Relaxed structures from a DFT study of IrCl2 adsorbed on Si-terminated IrSi(011) (axes b < a < c)

They can include metastable forms and reference structures, such as a clean host or a free molecule. Learned potentials proposed many of the starting structures, and made any amorphous part.

A slab (Cl2Ir49Si48), relaxed in rev-vdW-DF2 with the first 48 atoms held:
99
Lattice="13.176 0 0 -5.5698 11.9409 0 0 0 25" pbc="T T F"
Si 6.923 2.416 6
Si -0.296 2.818 6
Si 2.237 5.401 6
Si 8.194 5.803 6
Si -2.449 8.386 6
Si 3.507 8.788 6
Si 6.04 11.371 6
Si -1.179 11.774 6
Ir 0.398 0.6 6.788
Ir 4.62 2.107 6.788
Ir 8.888 3.585 6.788
Ir -0.066 5.092 6.788
Ir 4.201 6.571 6.788
Ir 8.423 8.078 6.788
Ir -0.485 9.556 6.788
Ir 3.737 11.063 6.788
Ir 6.696 0.194 7.05
Ir 10.963 1.672 7.05
Ir 2.009 3.179 7.05
Ir 6.277 4.657 7.05
Ir -2.677 6.164 7.05
Ir 1.59 7.643 7.05
Ir 5.812 9.15 7.05
Ir -3.096 10.628 7.05
Si 2.703 0.961 7.837
Si 8.66 1.364 7.837
Si 11.193 3.947 7.837
Si 3.973 4.349 7.837
Si 6.506 6.932 7.837
Si -0.713 7.334 7.837
Si 1.82 9.917 7.837
Si 7.777 10.319 7.837
Si 12.434 0.724 8.916
Si 5.215 1.126 8.916
Si 7.747 3.709 8.916
Si 0.528 4.111 8.916
Si 3.061 6.694 8.916
Si 9.018 7.096 8.916
Si -1.625 9.68 8.916
Si 4.331 10.082 8.916
Ir 10.131 0.415 9.704
Ir 1.222 1.894 9.704
Ir 5.444 3.401 9.704
Ir 9.712 4.879 9.704
Ir 0.758 6.386 9.704
Ir 5.025 7.864 9.704
Ir -3.929 9.371 9.704
Ir 0.339 10.849 9.704
Ir 7.523 1.502 9.914
Ir -1.373 2.989 9.921
Ir 2.837 4.486 9.919
Ir 7.114 5.956 9.907
Ir -1.854 7.472 9.917
Ir 2.433 8.98 9.937
Ir 6.628 10.441 9.908
Ir -2.256 11.933 9.912
Si 3.514 2.271 10.745
Si 9.502 2.658 10.741
Si 4.827 5.622 10.738
Si 7.343 8.221 10.744
Si 0.118 8.63 10.736
Si -4.545 11.6 10.715
Si -1.181 5.267 10.754
Si 2.601 11.252 10.772
Si 3.892 8.033 11.835
Si 5.242 11.421 11.77
Si 0.126 2.149 11.861
Si 6.144 2.462 11.886
Si 8.601 5.139 11.899
Si 1.449 5.465 11.882
Si -3.261 8.466 11.909
Si -0.774 11.089 11.889
Ir 10.988 1.803 12.519
Ir 2.16 3.252 12.606
Ir 6.3 4.816 12.576
Ir -2.536 6.248 12.612
Ir 1.589 7.811 12.567
Ir 5.898 9.201 12.582
Ir -3.112 10.792 12.578
Ir 6.894 0.249 12.653
Ir 4.2 1.326 12.795
Ir 8.383 2.855 12.801
Ir -0.49 4.326 12.807
Ir 3.688 5.841 12.797
Ir 7.988 7.349 12.84
Ir -1.013 8.853 12.798
Ir 3.345 10.195 12.78
Ir 7.484 11.836 12.77
Si 1.852 1.033 13.435
Si 4.426 3.602 13.426
Si 10.358 4.005 13.419
Si -0.276 6.611 13.414
Si 0.979 9.989 13.448
Si 5.661 6.993 13.453
Si 8.178 9.635 13.6
Si 8.993 0.709 13.702
Ir 5.283 11.239 14.253
Cl 7.177 10.315 15.627
Cl 9.425 0.543 15.899

A slab (Cl2Ir49Si48), relaxed in rev-vdW-DF2 with the first 48 atoms held:
99
Lattice="13.176 0 0 -5.5698 11.9409 0 0 0 25" pbc="T T F"
Si 6.923 2.416 6
Si -0.296 2.818 6
Si 2.237 5.401 6
Si 8.194 5.803 6
Si -2.449 8.386 6
Si 3.507 8.788 6
Si 6.04 11.371 6
Si -1.179 11.774 6
Ir 0.398 0.6 6.788
Ir 4.62 2.107 6.788
Ir 8.888 3.585 6.788
Ir -0.066 5.092 6.788
Ir 4.201 6.571 6.788
Ir 8.423 8.078 6.788
Ir -0.485 9.556 6.788
Ir 3.737 11.063 6.788
Ir 6.696 0.194 7.05
Ir 10.963 1.672 7.05
Ir 2.009 3.179 7.05
Ir 6.277 4.657 7.05
Ir -2.677 6.164 7.05
Ir 1.59 7.643 7.05
Ir 5.812 9.15 7.05
Ir -3.096 10.628 7.05
Si 2.703 0.961 7.837
Si 8.66 1.364 7.837
Si 11.193 3.947 7.837
Si 3.973 4.349 7.837
Si 6.506 6.932 7.837
Si -0.713 7.334 7.837
Si 1.82 9.917 7.837
Si 7.777 10.319 7.837
Si 12.434 0.724 8.916
Si 5.215 1.126 8.916
Si 7.747 3.709 8.916
Si 0.528 4.111 8.916
Si 3.061 6.694 8.916
Si 9.018 7.096 8.916
Si -1.625 9.68 8.916
Si 4.331 10.082 8.916
Ir 10.131 0.415 9.704
Ir 1.222 1.894 9.704
Ir 5.444 3.401 9.704
Ir 9.712 4.879 9.704
Ir 0.758 6.386 9.704
Ir 5.025 7.864 9.704
Ir -3.929 9.371 9.704
Ir 0.339 10.849 9.704
Ir 7.524 1.496 9.921
Ir -1.376 2.981 9.92
Ir 2.828 4.467 9.896
Ir 7.102 5.958 9.915
Ir -1.86 7.469 9.912
Ir 2.443 8.957 9.87
Ir 6.641 10.46 9.914
Ir -2.255 11.931 9.91
Si 0.119 8.65 10.646
Si 3.526 2.263 10.744
Si 9.507 2.649 10.747
Si 7.312 8.236 10.739
Si -4.554 11.61 10.738
Si -1.172 5.253 10.76
Si 4.773 5.632 10.803
Si 2.612 11.227 10.75
Si 3.937 8.093 11.846
Si 0.113 2.144 11.883
Si 6.151 2.474 11.89
Si 8.6 5.123 11.883
Si 1.474 5.449 11.877
Si -3.249 8.455 11.871
Si -0.741 11.061 11.91
Si 5.266 11.463 11.88
Ir 1.607 7.793 12.319
Ir 6.849 0.243 12.639
Ir 10.984 1.852 12.606
Ir 2.185 3.264 12.582
Ir 6.294 4.833 12.597
Ir -2.516 6.234 12.593
Ir 5.972 9.245 12.587
Ir -3.07 10.808 12.562
Ir -1.008 8.785 12.699
Ir 4.21 1.329 12.809
Ir 8.38 2.873 12.805
Ir -0.463 4.336 12.819
Ir 8.009 7.318 12.809
Ir 3.32 10.269 12.777
Ir 7.503 11.842 12.808
Ir 3.707 5.9 12.967
Si 9.1 0.617 13.421
Si 1.875 1.052 13.428
Si 4.428 3.62 13.431
Si 10.356 4.042 13.429
Si 5.709 7.042 13.438
Si 8.228 9.605 13.414
Si -0.267 6.616 13.515
Si 0.993 9.911 13.528
Ir 0.866 8.014 14.945
Cl 2.65 6.605 15.37
Cl -0.067 8.652 16.919

A slab (Cl2Ir49Si48), relaxed in rev-vdW-DF2 with the first 48 atoms held:
99
Lattice="13.176 0 0 -5.5698 11.9409 0 0 0 25" pbc="T T F"
Si 6.923 2.416 6
Si -0.296 2.818 6
Si 2.237 5.401 6
Si 8.194 5.803 6
Si -2.449 8.386 6
Si 3.507 8.788 6
Si 6.04 11.371 6
Si -1.179 11.774 6
Ir 0.398 0.6 6.788
Ir 4.62 2.107 6.788
Ir 8.888 3.585 6.788
Ir -0.066 5.092 6.788
Ir 4.201 6.571 6.788
Ir 8.423 8.078 6.788
Ir -0.485 9.556 6.788
Ir 3.737 11.063 6.788
Ir 6.696 0.194 7.05
Ir 10.963 1.672 7.05
Ir 2.009 3.179 7.05
Ir 6.277 4.657 7.05
Ir -2.677 6.164 7.05
Ir 1.59 7.643 7.05
Ir 5.812 9.15 7.05
Ir -3.096 10.628 7.05
Si 2.703 0.961 7.837
Si 8.66 1.364 7.837
Si 11.193 3.947 7.837
Si 3.973 4.349 7.837
Si 6.506 6.932 7.837
Si -0.713 7.334 7.837
Si 1.82 9.917 7.837
Si 7.777 10.319 7.837
Si 12.434 0.724 8.916
Si 5.215 1.126 8.916
Si 7.747 3.709 8.916
Si 0.528 4.111 8.916
Si 3.061 6.694 8.916
Si 9.018 7.096 8.916
Si -1.625 9.68 8.916
Si 4.331 10.082 8.916
Ir 10.131 0.415 9.704
Ir 1.222 1.894 9.704
Ir 5.444 3.401 9.704
Ir 9.712 4.879 9.704
Ir 0.758 6.386 9.704
Ir 5.025 7.864 9.704
Ir -3.929 9.371 9.704
Ir 0.339 10.849 9.704
Ir 7.522 1.501 9.913
Ir -1.374 2.976 9.908
Ir 2.839 4.487 9.92
Ir 7.109 5.954 9.898
Ir -1.853 7.474 9.909
Ir 2.429 8.947 9.909
Ir 6.639 10.454 9.932
Ir -2.255 11.933 9.889
Si 9.505 2.656 10.734
Si -1.177 5.257 10.732
Si 4.823 5.634 10.734
Si 0.13 8.624 10.729
Si 2.628 11.227 10.741
Si -4.541 11.6 10.715
Si 3.513 2.265 10.758
Si 7.349 8.214 10.759
Si 0.117 2.15 11.886
Si 6.143 2.487 11.882
Si 8.579 5.163 11.875
Si 1.438 5.468 11.877
Si 3.929 8.087 11.881
Si -3.265 8.49 11.906
Si -0.756 11.111 11.876
Si 5.263 11.431 11.85
Ir 5.961 9.194 12.515
Ir -3.065 10.82 12.52
Ir 6.863 0.284 12.609
Ir 10.988 1.835 12.569
Ir 2.16 3.259 12.613
Ir 6.281 4.844 12.56
Ir -2.538 6.269 12.57
Ir 1.609 7.817 12.565
Ir 4.211 1.352 12.827
Ir 8.381 2.891 12.79
Ir -0.499 4.337 12.801
Ir 3.671 5.849 12.779
Ir -1.001 8.855 12.784
Ir 3.329 10.295 12.79
Ir 7.495 11.792 12.754
Ir 8.029 7.382 12.891
Si 9.116 0.641 13.408
Si 1.858 1.03 13.417
Si 4.419 3.631 13.435
Si 10.347 4.049 13.393
Si -0.278 6.622 13.408
Si 0.985 10.004 13.407
Si 5.606 6.947 13.582
Si 8.289 9.676 13.74
Ir 6.625 8.373 14.966
Cl -4.345 9.914 15.812
Cl 5.783 8.265 17.03

A slab (Cl2Ir49Si48), relaxed in rev-vdW-DF2 with the first 48 atoms held:
99
Lattice="13.176 0 0 -5.5698 11.9409 0 0 0 25" pbc="T T F"
Si 6.923 2.416 6
Si -0.296 2.818 6
Si 2.237 5.401 6
Si 8.194 5.803 6
Si -2.449 8.386 6
Si 3.507 8.788 6
Si 6.04 11.371 6
Si -1.179 11.774 6
Ir 0.398 0.6 6.788
Ir 4.62 2.107 6.788
Ir 8.888 3.585 6.788
Ir -0.066 5.092 6.788
Ir 4.201 6.571 6.788
Ir 8.423 8.078 6.788
Ir -0.485 9.556 6.788
Ir 3.737 11.063 6.788
Ir 6.696 0.194 7.05
Ir 10.963 1.672 7.05
Ir 2.009 3.179 7.05
Ir 6.277 4.657 7.05
Ir -2.677 6.164 7.05
Ir 1.59 7.643 7.05
Ir 5.812 9.15 7.05
Ir -3.096 10.628 7.05
Si 2.703 0.961 7.837
Si 8.66 1.364 7.837
Si 11.193 3.947 7.837
Si 3.973 4.349 7.837
Si 6.506 6.932 7.837
Si -0.713 7.334 7.837
Si 1.82 9.917 7.837
Si 7.777 10.319 7.837
Si 12.434 0.724 8.916
Si 5.215 1.126 8.916
Si 7.747 3.709 8.916
Si 0.528 4.111 8.916
Si 3.061 6.694 8.916
Si 9.018 7.096 8.916
Si -1.625 9.68 8.916
Si 4.331 10.082 8.916
Ir 10.131 0.415 9.704
Ir 1.222 1.894 9.704
Ir 5.444 3.401 9.704
Ir 9.712 4.879 9.704
Ir 0.758 6.386 9.704
Ir 5.025 7.864 9.704
Ir -3.929 9.371 9.704
Ir 0.339 10.849 9.704
Ir 7.53 1.509 9.922
Ir -1.376 2.98 9.917
Ir 2.845 4.484 9.921
Ir 7.115 5.968 9.918
Ir -1.829 7.495 9.932
Ir 2.43 8.956 9.92
Ir 6.645 10.463 9.914
Ir -2.268 11.919 9.912
Si -1.164 5.26 10.747
Si 3.537 2.242 10.796
Si 9.512 2.654 10.756
Si 4.821 5.64 10.75
Si 7.31 8.248 10.754
Si 0.15 8.638 10.777
Si 2.616 11.245 10.764
Si -4.562 11.614 10.76
Si -3.26 8.489 11.849
Si -0.776 11.127 11.803
Si 0.122 2.178 11.879
Si 6.15 2.546 11.877
Si 8.614 5.155 11.886
Si 1.466 5.51 11.877
Si 3.928 8.143 11.87
Si 5.285 11.502 11.883
Ir 6.832 0.346 12.609
Ir 10.993 1.879 12.621
Ir 2.199 3.304 12.6
Ir 6.31 4.88 12.61
Ir -2.509 6.275 12.581
Ir 1.6 7.862 12.622
Ir 5.988 9.287 12.601
Ir -3.073 10.835 12.642
Ir 8.386 2.916 12.81
Ir -0.465 4.358 12.814
Ir 3.697 5.916 12.812
Ir 8.021 7.352 12.822
Ir -1.082 8.849 12.779
Ir 3.345 10.33 12.804
Ir 7.516 11.877 12.843
Ir 4.23 1.416 12.96
Si 9.089 0.673 13.425
Si 1.848 1.132 13.45
Si 4.426 3.716 13.447
Si 10.362 4.078 13.422
Si -0.262 6.64 13.43
Si 5.675 7.079 13.424
Si 8.225 9.627 13.46
Si 1.2 9.927 13.688
Ir -0.688 11.023 14.252
Cl -1.685 9.508 15.741
Cl 4.769 0.869 15.77

A slab (Cl2Ir49Si48), relaxed in rev-vdW-DF2 with the first 48 atoms held:
99
Lattice="13.176 0 0 -5.5698 11.9409 0 0 0 25" pbc="T T F"
Si 6.923 2.416 6
Si -0.296 2.818 6
Si 2.237 5.401 6
Si 8.194 5.803 6
Si -2.449 8.386 6
Si 3.507 8.788 6
Si 6.04 11.371 6
Si -1.179 11.774 6
Ir 0.398 0.6 6.788
Ir 4.62 2.107 6.788
Ir 8.888 3.585 6.788
Ir -0.066 5.092 6.788
Ir 4.201 6.571 6.788
Ir 8.423 8.078 6.788
Ir -0.485 9.556 6.788
Ir 3.737 11.063 6.788
Ir 6.696 0.194 7.05
Ir 10.963 1.672 7.05
Ir 2.009 3.179 7.05
Ir 6.277 4.657 7.05
Ir -2.677 6.164 7.05
Ir 1.59 7.643 7.05
Ir 5.812 9.15 7.05
Ir -3.096 10.628 7.05
Si 2.703 0.961 7.837
Si 8.66 1.364 7.837
Si 11.193 3.947 7.837
Si 3.973 4.349 7.837
Si 6.506 6.932 7.837
Si -0.713 7.334 7.837
Si 1.82 9.917 7.837
Si 7.777 10.319 7.837
Si 12.434 0.724 8.916
Si 5.215 1.126 8.916
Si 7.747 3.709 8.916
Si 0.528 4.111 8.916
Si 3.061 6.694 8.916
Si 9.018 7.096 8.916
Si -1.625 9.68 8.916
Si 4.331 10.082 8.916
Ir 10.131 0.415 9.704
Ir 1.222 1.894 9.704
Ir 5.444 3.401 9.704
Ir 9.712 4.879 9.704
Ir 0.758 6.386 9.704
Ir 5.025 7.864 9.704
Ir -3.929 9.371 9.704
Ir 0.339 10.849 9.704
Ir 7.521 1.506 9.913
Ir -1.374 2.976 9.901
Ir 2.837 4.489 9.918
Ir 7.106 5.931 9.907
Ir -1.853 7.479 9.908
Ir 2.411 8.946 9.919
Ir 6.629 10.463 9.855
Ir -2.269 11.926 9.925
Si 7.376 8.202 10.646
Si 9.5 2.651 10.747
Si -1.178 5.261 10.731
Si 0.109 8.629 10.748
Si 2.625 11.235 10.736
Si 3.508 2.272 10.75
Si 4.824 5.614 10.77
Si -4.593 11.608 10.751
Si 3.807 8.026 11.833
Si 0.123 2.133 11.872
Si 6.142 2.504 11.895
Si 8.567 5.089 11.897
Si 1.437 5.483 11.885
Si -3.304 8.484 11.932
Si -0.806 11.101 11.895
Si 5.25 11.486 11.885
Ir 5.832 9.122 12.214
Ir 10.98 1.878 12.545
Ir 6.863 0.266 12.591
Ir 2.164 3.277 12.607
Ir 6.268 4.841 12.643
Ir -2.569 6.249 12.555
Ir 1.552 7.825 12.605
Ir -3.161 10.8 12.589
Ir 4.2 1.347 12.806
Ir 8.367 2.839 12.821
Ir -0.507 4.33 12.791
Ir 3.672 5.865 12.816
Ir 7.927 7.309 12.756
Ir -1.046 8.873 12.798
Ir 3.333 10.284 12.771
Ir 7.508 11.885 12.895
Si 10.332 4.033 13.431
Si -0.323 6.609 13.406
Si 0.976 10.019 13.434
Si 1.88 1.079 13.469
Si 4.416 3.62 13.456
Si 5.625 7.08 13.549
Si 9.127 0.62 13.581
Si 7.988 9.566 13.608
Ir 5.892 10.424 14.389
Cl 5.322 8.231 15.485
Cl 9.823 0.203 15.637
